Relaxed point defects in Th6RuSb2 (P-62m)

Each is one defect in a periodic cell, named by the atoms that it adds and removes. Nearby atoms may have rearranged, and its site needn't be the most stable one. Unless it was free, the lattice is the bulk crystal's, which may come from another functional.

One Sb vacancy (Ru6Sb11Th36), relaxed in r2SCAN:
53
Lattice="8.713 0 -7.9243 -4.3565 7.5457 -7.9243 4.3565 7.5457 7.9243" pbc="T T T"
Ru 4.35 7.544 -13.867
Th 3.306 5.716 -11.869
Th 6.477 7.551 -11.866
Th 3.305 9.381 -11.924
Th 6.156 4.4 -9.869
Th 0.736 7.541 -9.896
Ru 4.37 7.555 -9.905
Th 6.166 10.688 -9.934
Th 7.647 1.82 -7.92
Sb 0 5.03 -7.906
Th 3.302 5.71 -7.914
Th -2.239 7.55 -7.914
Th 6.466 7.559 -7.92
Th 3.314 9.374 -7.932
Sb 0.024 10.056 -7.925
Sb 8.705 10.084 -7.925
Th 7.65 13.275 -7.932
Th 6.167 4.399 -5.989
Th 9.439 7.551 -5.989
Th 1.805 3.14 -5.918
Th 0.734 7.539 -5.918
Ru 4.358 7.552 -5.943
Th 6.169 10.688 -5.947
Th 1.815 11.95 -5.947
Sb 4.36 2.513 -3.963
Sb 8.713 5.03 -4.035
Th 6.472 7.539 -4
Sb 0 10.065 -3.963
Sb 8.71 10.059 -3.963
Sb 4.356 12.576 -3.961
Sb 0 5.03 -3.885
Th 3.301 5.706 -3.942
Th 3.297 9.37 -3.945
Th 6.173 4.407 -2.01
Ru 4.358 7.53 -1.981
Th 9.443 7.542 -2.01
Th 6.163 10.683 -1.972
Th 1.814 11.958 -1.972
Th 1.825 3.132 -1.945
Th 0.732 7.56 -1.945
Sb 8.713 5.03 -0.019
Th 3.313 5.712 0.004
Th 6.461 7.534 -0.007
Th 3.294 9.377 0.01
Sb 8.697 10.042 -0.001
Th 1.82 3.141 1.936
Ru 4.361 7.541 1.982
Th 9.442 7.545 1.977
Th 1.817 11.958 2.006
Th 3.293 5.717 3.925
Th 6.466 7.551 3.979
Th 3.292 9.38 3.983
Ru 4.342 7.553 5.943
